Relaxed surfaces of Y4BiTe3 (Pm-3m)

Miller indices refer to the conventional cell with roughly a = 6.2 Å. A slab's termination, or an adsorbate's site, needn't be the most stable one. Unless it was free, the lattice is the bulk crystal's, which may come from another functional.

A (100) slab (3 Bi, 9 Te and 12 Y atoms), relaxed in r2SCAN+rVV10 with the first 8 atoms held:
24
Lattice="6.1764 0 0 0 6.1764 0 0 0 30.7409" pbc="T T F"
Bi 0 0 13.826
Y 3.088 0 13.826
Y 0 3.088 13.826
Te 3.088 3.088 13.826
Y 0 0 16.915
Te 3.088 0 16.915
Te 0 3.088 16.915
Y 3.088 3.088 16.915
Bi 0 0 7.332
Te 3.088 3.088 7.48
Y 3.088 0 7.883
Y 0 3.088 7.883
Y 0 0 10.606
Y 3.088 3.088 10.637
Te 3.088 0 10.831
Te 0 3.088 10.831
Bi 0 0 19.912
Te 3.088 3.088 19.884
Y 3.088 0 20.189
Y 0 3.088 20.189
Y 3.088 3.088 22.804
Y 0 0 22.878
Te 3.088 0 23.384
Te 0 3.088 23.384
